Relaxed point defects in Mg2BeS3 (Cmc21)

Each is one defect in a periodic cell, named by the atoms that it adds and removes. Nearby atoms may have rearranged, and its site needn't be the most stable one. Unless it was free, the lattice is the bulk crystal's, which may come from another functional.

P in place of one S atom (Be12Mg24PS35, charge +1), relaxed in r2SCAN:
72
Lattice="11.543 0 0 0 0 -12.2286 5.7715 9.9869 -6.1143" pbc="T T T"
S 11.629 9.066 -17.447
Mg 9.576 5.546 -15.297
Mg 13.387 5.492 -15.306
Be 5.731 5.624 -15.289
Mg 15.47 8.847 -15.335
Mg 7.634 8.865 -15.268
Be 11.568 8.934 -15.311
S 7.449 4.54 -14.662
S 13.309 7.849 -14.654
S 9.811 7.898 -14.687
S 3.985 4.547 -14.633
S 11.46 4.241 -14.453
S 5.76 7.549 -14.388
Be 11.187 4.356 -12.413
Mg 2.012 1.072 -12.283
Be 5.746 7.699 -12.26
Mg 9.63 7.825 -12.264
Mg 13.427 8.315 -12.331
Be 5.876 0.997 -12.236
Mg 9.761 1.299 -12.248
Mg 3.891 4.299 -12.217
Mg 7.513 4.501 -12.217
S 4.15 1.997 -11.567
S 7.575 2.135 -11.612
S 9.67 5.478 -11.611
S 7.484 8.731 -11.587
S 15.61 8.854 -11.601
S 13.033 4.553 -11.392
S 5.623 5.779 -11.328
S 11.466 9.123 -11.308
P 11.923 2.669 -11.191
Mg 7.658 2.196 -9.168
Be 5.731 5.618 -9.181
Be 11.547 8.93 -9.165
Mg 3.918 2.137 -9.124
Be 11.611 2.329 -9.052
Mg 9.629 5.518 -9.14
Mg 7.652 8.818 -9.149
Mg 15.471 8.859 -9.147
Mg 13.361 5.405 -8.996
S 13.304 7.822 -8.65
S 9.837 1.224 -8.607
S 7.468 4.551 -8.559
S 4.024 4.516 -8.541
S 9.821 7.876 -8.528
S 1.768 1.212 -8.438
S 5.819 0.86 -8.26
S 5.768 7.536 -8.268
S 11.449 4.219 -8.158
Mg 9.744 1.237 -6.155
Mg 13.492 7.839 -6.179
Be 5.771 1.072 -6.123
Be 11.516 4.409 -6.06
Mg 3.893 4.482 -6.099
Mg 7.6 4.488 -6.109
Be 5.789 7.717 -6.13
Mg 9.716 7.798 -6.08
Mg 1.908 1.127 -6.009
S 4.068 2.136 -5.471
S 7.541 2.097 -5.513
S 9.761 5.44 -5.476
S 13.286 5.488 -5.512
S 7.541 8.743 -5.486
S 15.635 8.886 -5.545
S 11.586 2.477 -5.192
S 5.735 5.796 -5.2
Mg 7.661 2.187 -3.064
Be 11.552 2.288 -3.083
Mg 3.949 2.174 -3.035
S 1.767 1.217 -2.475
S 9.831 1.243 -2.438
S 5.824 0.86 -2.149

P in place of one S atom (Be12Mg24PS35, charge +3), loosely relaxed in r2SCAN:
72
Lattice="11.543 0 0 0 0 -12.2286 5.7715 9.9869 -6.1143" pbc="T T T"
S 11.58 9.095 -17.446
Mg 13.552 5.483 -15.381
Be 5.801 5.598 -15.304
Mg 15.419 8.722 -15.268
Mg 7.571 8.865 -15.295
Be 11.544 8.933 -15.328
Mg 9.609 5.576 -15.125
S 4.08 4.495 -14.681
S 7.518 4.496 -14.654
S 13.233 7.778 -14.709
S 9.761 7.942 -14.697
S 11.641 4.105 -14.447
S 5.773 7.5 -14.387
Mg 2.092 1.176 -12.469
P 12.258 3.557 -12.483
Mg 9.37 0.869 -12.35
Mg 4.074 4.394 -12.252
Be 5.74 7.67 -12.265
Mg 13.317 7.821 -12.3
Mg 9.598 7.99 -12.269
Be 5.828 1.019 -12.233
Mg 7.599 4.477 -12.227
S 13.319 5.27 -11.678
S 4.12 2.079 -11.575
S 7.543 2.136 -11.568
S 9.616 5.661 -11.57
S 15.498 8.666 -11.645
S 7.416 8.811 -11.637
S 5.784 5.779 -11.297
S 11.521 9.089 -11.306
Be 11.2 4.594 -11.004
Be 5.761 5.609 -9.16
Mg 7.621 8.791 -9.211
Mg 15.445 8.758 -9.209
Be 11.534 8.931 -9.168
Mg 3.962 2.149 -9.134
Mg 7.631 2.188 -9.123
Mg 9.394 5.689 -9.118
S 11.371 4.183 -8.971
Mg 13.445 5.453 -9.021
Be 11.503 2.159 -8.732
S 9.789 1.132 -8.593
S 4.039 4.514 -8.572
S 13.266 7.812 -8.604
S 1.737 1.263 -8.549
S 7.439 4.511 -8.456
S 9.782 7.948 -8.455
S 5.815 0.833 -8.262
S 5.77 7.524 -8.267
Mg 13.357 7.748 -6.156
Be 5.802 1.01 -6.134
Mg 9.608 1.032 -6.125
Mg 1.908 1.166 -6.063
Mg 4.011 4.446 -6.139
Be 5.781 7.699 -6.146
Mg 7.653 4.436 -6.019
Mg 9.623 7.888 -6.011
S 4.082 2.101 -5.551
Be 11.499 4.417 -5.61
S 13.294 5.352 -5.604
S 7.531 2.068 -5.49
S 15.529 8.655 -5.483
S 7.43 8.912 -5.513
S 9.807 5.478 -5.388
S 11.476 2.407 -5.282
S 5.81 5.79 -5.199
Be 11.604 2.144 -3.167
Mg 4.032 2.147 -3.128
Mg 7.693 2.148 -3.067
S 1.827 1.184 -2.631
S 9.878 1.16 -2.438
S 5.852 0.857 -2.137

P in place of one S atom (Be12Mg24PS35, charge +2, atomic moments summing to 0.5 μB), relaxed in r2SCAN:
72
Lattice="11.543 0 0 0 0 -12.2286 5.7715 9.9869 -6.1143" pbc="T T T"
S 11.55 9.136 -17.449
Mg 13.474 5.545 -15.252
Be 5.775 5.599 -15.31
Mg 7.628 8.73 -15.275
Mg 15.448 8.73 -15.271
Be 11.544 8.98 -15.323
Mg 9.624 5.554 -15.246
S 4.054 4.52 -14.708
S 7.5 4.526 -14.706
S 9.82 7.907 -14.705
S 13.261 7.894 -14.7
S 11.548 4.25 -14.494
S 5.767 7.497 -14.34
Be 11.557 4.684 -12.445
Mg 3.958 4.506 -12.285
Mg 7.609 4.508 -12.284
Mg 13.436 7.945 -12.274
Mg 9.661 7.954 -12.278
Mg 1.996 1.071 -12.166
Be 5.777 1.056 -12.234
Mg 9.566 1.076 -12.152
Be 5.774 7.701 -12.196
S 9.757 5.578 -11.79
S 13.353 5.57 -11.791
S 4.049 2.161 -11.571
S 7.507 2.162 -11.57
S 7.496 8.779 -11.553
S 15.596 8.78 -11.545
S 5.782 5.778 -11.3
S 11.55 9.124 -11.304
P 11.54 2.928 -11.162
Mg 9.543 5.591 -9.374
Mg 13.55 5.581 -9.374
S 11.541 3.89 -9.274
Be 5.777 5.608 -9.169
Be 11.548 8.939 -9.172
Mg 3.934 2.19 -9.131
Mg 7.607 2.196 -9.13
Mg 7.64 8.839 -9.111
Mg 15.442 8.84 -9.103
Be 11.535 1.877 -8.905
S 9.821 7.846 -8.55
S 1.794 1.1 -8.506
S 9.739 1.098 -8.499
S 4.02 4.546 -8.536
S 7.534 4.551 -8.534
S 13.266 7.833 -8.543
S 5.771 7.527 -8.259
S 5.772 0.884 -8.241
Be 5.775 1.046 -6.099
Mg 3.927 4.453 -6.085
Mg 7.637 4.457 -6.083
Be 5.776 7.675 -6.141
Mg 9.703 7.817 -6.105
Mg 13.396 7.812 -6.099
Mg 1.903 1.12 -6.042
Mg 9.642 1.12 -6.035
S 4.035 2.102 -5.476
S 7.512 2.107 -5.471
S 9.817 5.433 -5.502
S 13.288 5.425 -5.507
S 7.511 8.739 -5.482
S 15.586 8.741 -5.478
Be 11.55 4.411 -5.442
S 11.545 2.397 -5.164
S 5.78 5.773 -5.216
Mg 3.911 2.157 -3.034
Mg 7.64 2.161 -3.028
Be 11.546 2.25 -3.003
S 1.732 1.23 -2.342
S 9.818 1.232 -2.334
S 5.776 0.869 -2.127

P in place of one S atom (Be24Mg48PS71, charge -1), relaxed in r2SCAN:
144
Lattice="0 -13.3159 6.1143 11.543 6.6579 6.1143 -11.543 6.6579 6.1143" pbc="T T T"
Be 0 -4.354 3.045
Mg -1.859 -1.119 3.05
Mg 1.858 -1.119 3.049
Mg -3.866 2.164 3.04
Mg 3.865 2.164 3.04
Be 0.001 2.294 3.035
S -1.747 1.207 3.748
S 1.747 1.207 3.749
S -0.001 -2.432 3.966
S 0 4.219 4.021
Be 0 -8.972 6.108
Mg -1.873 -5.48 6.111
Mg 1.874 -5.479 6.111
Be 0 -2.279 6.113
Mg -3.9 -2.168 6.117
Mg 3.9 -2.168 6.117
Be -5.764 1.043 6.106
Be 5.764 1.043 6.107
Be 0 4.38 6.135
Mg -7.632 4.477 6.116
Mg -3.893 4.466 6.113
Mg 3.893 4.466 6.112
Mg 7.632 4.477 6.116
Mg -1.867 1.143 6.16
Mg 1.867 1.144 6.162
S -1.75 -7.816 6.701
S 1.75 -7.815 6.7
S -4.038 -4.528 6.733
S 4.039 -4.528 6.733
S -7.504 2.108 6.728
S 7.504 2.108 6.728
S -9.787 5.415 6.721
S 9.788 5.415 6.721
S -1.74 -1.226 6.765
S 1.74 -1.225 6.766
S -4.035 2.111 6.763
S 4.035 2.111 6.763
S -1.746 5.436 6.767
S 1.746 5.436 6.767
S 0 -4.2 7.022
S -5.767 -0.88 7.024
S 5.767 -0.88 7.024
S -5.757 5.764 7.021
S 5.756 5.764 7.021
P 0.002 -10.835 7.054
S 0 2.451 7.057
Mg -1.836 -7.837 9.139
Mg 1.835 -7.837 9.137
Be -5.753 -7.711 9.156
Be 5.752 -7.711 9.156
Mg -7.633 -4.484 9.192
Mg -3.897 -4.483 9.178
Mg 3.896 -4.483 9.177
Mg 7.633 -4.484 9.193
Be 0 -4.383 9.164
Mg -1.869 -1.151 9.205
Mg 1.868 -1.151 9.206
Mg -9.682 -1.142 9.194
Mg 9.681 -1.142 9.193
Be -5.776 -1.048 9.169
Be 5.775 -1.048 9.168
Mg -7.636 2.191 9.172
Mg -3.907 2.184 9.204
Mg 3.907 2.183 9.204
Mg 7.636 2.191 9.172
Be -0.001 2.286 9.189
Mg -1.873 5.513 9.205
Mg 1.872 5.513 9.205
Be -5.775 5.617 9.167
Be 5.774 5.616 9.167
Mg -3.917 8.834 9.179
Mg 3.915 8.834 9.179
Be 0 8.942 9.167
S -4.013 -8.78 9.783
S 4.012 -8.78 9.783
S -1.739 -5.455 9.788
S 1.738 -5.455 9.788
S -7.513 -2.113 9.791
S -4.035 -2.115 9.802
S 4.035 -2.115 9.802
S 7.513 -2.113 9.791
S -9.799 1.238 9.777
S -1.743 1.217 9.819
S 1.743 1.218 9.818
S 9.799 1.237 9.778
S 4.036 4.55 9.816
S -7.518 4.553 9.788
S -4.037 4.55 9.816
S 7.517 4.553 9.787
S -1.745 7.882 9.803
S 1.744 7.882 9.803
S -5.757 -5.787 10.073
S 5.757 -5.787 10.073
S -0.001 -2.458 10.085
S -5.779 0.879 10.08
S 5.779 0.879 10.08
S 0 4.215 10.091
S -5.786 7.544 10.076
S 5.785 7.543 10.076
S 0 10.865 10.073
Be -5.762 -5.624 12.219
Be 5.762 -5.625 12.219
Mg -9.732 -5.491 12.232
Mg -1.861 -5.527 12.23
Mg 1.862 -5.527 12.23
Mg 9.735 -5.489 12.234
Be 0 -2.303 12.225
Mg -7.671 -2.203 12.248
Mg -3.917 -2.192 12.247
Mg 3.918 -2.192 12.247
Mg 7.671 -2.204 12.248
Be -5.779 1.039 12.223
Be 5.78 1.038 12.223
Be 0 4.372 12.23
Mg -1.87 7.807 12.249
Mg 1.87 7.807 12.249
Be 0 11.031 12.222
Mg -1.869 1.138 12.27
Mg 1.869 1.138 12.27
Mg -3.907 4.471 12.259
Mg 3.908 4.471 12.26
S -7.495 -4.575 12.829
S -4.016 -4.56 12.847
S 4.017 -4.56 12.847
S 7.497 -4.575 12.829
S -1.743 -1.238 12.848
S 1.744 -1.238 12.847
S -4.038 2.103 12.853
S 4.038 2.102 12.852
S -1.744 5.44 12.851
S 1.744 5.44 12.852
S 0.001 -4.227 13.138
S -5.786 -0.889 13.128
S 5.786 -0.889 13.129
S 0 2.448 13.128
S 0 9.102 13.132
Mg -1.872 -1.152 15.3
Mg 1.871 -1.152 15.299
Be 0 2.29 15.279
S -4.044 -2.115 15.896
S 4.043 -2.116 15.896
S -1.75 1.209 15.866
S 1.75 1.209 15.865
S -0.001 4.221 16.164

P in place of one S atom (Be24Mg48PS71, atomic moments summing to 0.5 μB), relaxed in r2SCAN:
144
Lattice="0 -13.3159 6.1143 11.543 6.6579 6.1143 -11.543 6.6579 6.1143" pbc="T T T"
Be -0.002 -4.369 3.054
Mg -1.857 -1.137 3.075
Mg 1.868 -1.138 3.085
Mg -3.892 2.182 3.062
Mg 3.895 2.177 3.07
Be 0.024 2.325 3.131
S -1.736 1.225 3.694
S 1.751 1.22 3.729
S 0.003 -2.444 3.969
S -0.001 4.243 4.036
Be -0.049 -8.89 6.083
Mg -1.883 -5.477 6.12
Mg 1.862 -5.503 6.13
Be -0.001 -2.283 6.114
Mg -3.908 -2.172 6.126
Mg 3.899 -2.184 6.131
Be -5.766 1.041 6.11
Be 5.767 1.038 6.112
Mg -1.861 1.153 6.139
Mg -7.624 4.456 6.127
Mg -3.898 4.476 6.128
Mg 3.902 4.477 6.134
Mg 7.627 4.459 6.123
Mg 1.873 1.151 6.168
Be 0 4.395 6.154
S 1.734 -7.867 6.74
S -1.77 -7.832 6.731
S 4.029 -4.55 6.741
S -4.047 -4.533 6.741
S -1.742 -1.216 6.741
S 1.739 -1.223 6.749
S -7.508 2.097 6.742
S -4.03 2.109 6.743
S 7.508 2.101 6.739
S 9.802 5.391 6.741
S 4.041 2.114 6.755
S -9.798 5.377 6.751
S -1.749 5.447 6.771
S 1.75 5.447 6.768
S -0.004 -4.207 7.028
S -5.773 -0.882 7.024
S 5.765 -0.886 7.025
S -0.002 2.457 7.043
S -5.773 5.769 7.028
S 5.778 5.774 7.024
P 0.009 -10.774 7.106
Mg -1.859 -7.806 9.184
Mg 1.857 -7.807 9.191
Be -5.773 -7.701 9.167
Be 5.764 -7.706 9.164
Mg -7.64 -4.476 9.181
Mg -3.909 -4.476 9.189
Mg 3.902 -4.479 9.186
Mg 7.628 -4.474 9.179
Be -0.004 -4.374 9.172
Mg -9.685 -1.143 9.18
Mg -1.871 -1.147 9.188
Mg 1.863 -1.15 9.194
Mg 9.663 -1.133 9.171
Be -5.78 -1.043 9.168
Be 5.765 -1.043 9.166
Mg -7.642 2.181 9.187
Mg -3.909 2.178 9.188
Mg 3.906 2.187 9.199
Mg 7.63 2.191 9.183
Be -0.004 2.287 9.178
Mg -1.875 5.514 9.209
Mg 1.872 5.515 9.207
Be -5.776 5.61 9.173
Be 5.777 5.62 9.168
Mg -3.911 8.837 9.186
Mg 3.912 8.84 9.186
Be 0.001 8.942 9.167
S -4.03 -8.769 9.794
S 4.027 -8.771 9.8
S -1.746 -5.437 9.805
S 1.74 -5.437 9.803
S -7.522 -2.111 9.797
S -4.038 -2.107 9.795
S 4.029 -2.112 9.797
S 7.506 -2.11 9.788
S -9.806 1.222 9.798
S -1.744 1.219 9.802
S 1.74 1.221 9.8
S 9.794 1.232 9.789
S -7.515 4.545 9.802
S -4.038 4.542 9.803
S 4.04 4.554 9.807
S 7.519 4.557 9.793
S -1.743 7.885 9.801
S 1.745 7.885 9.801
S -5.78 -5.777 10.083
S 5.772 -5.78 10.078
S -0.005 -2.448 10.08
S -5.778 0.879 10.082
S 5.772 0.881 10.083
S -0.001 4.213 10.086
S -5.776 7.538 10.082
S 5.781 7.545 10.079
S 0.001 10.867 10.079
Mg -9.721 -5.612 12.191
Be -5.799 -5.623 12.227
Be 5.794 -5.62 12.221
Mg 9.708 -5.599 12.171
Mg -1.88 -5.512 12.25
Mg 1.877 -5.511 12.249
Be -0.006 -2.297 12.219
Mg -7.66 -2.201 12.243
Mg -3.919 -2.187 12.238
Mg 3.905 -2.184 12.241
Mg 7.637 -2.186 12.235
Be -5.782 1.033 12.224
Be 5.767 1.042 12.224
Mg -1.872 1.14 12.246
Mg 1.86 1.144 12.247
Be -0.006 4.372 12.222
Mg -3.918 4.466 12.245
Mg 3.905 4.474 12.25
Mg -1.873 7.799 12.243
Mg 1.871 7.8 12.244
Be 0.002 10.993 12.223
S -7.573 -4.579 12.845
S 7.568 -4.568 12.835
S -1.749 -1.232 12.843
S 1.734 -1.228 12.84
S 4.025 2.106 12.849
S -1.753 5.434 12.842
S 1.737 5.436 12.849
S -4.058 -4.549 12.857
S 4.054 -4.549 12.855
S -4.039 2.098 12.852
S -0.001 -4.217 13.14
S -5.789 -0.893 13.136
S 5.769 -0.885 13.138
S -0.008 2.449 13.129
S -0.002 9.081 13.14
Mg -1.868 -1.167 15.28
Mg 1.867 -1.159 15.279
Be -0.006 2.3 15.267
S -4.034 -2.11 15.907
S 4.029 -2.11 15.911
S -1.742 1.209 15.866
S 1.731 1.212 15.877
S -0.018 4.231 16.169
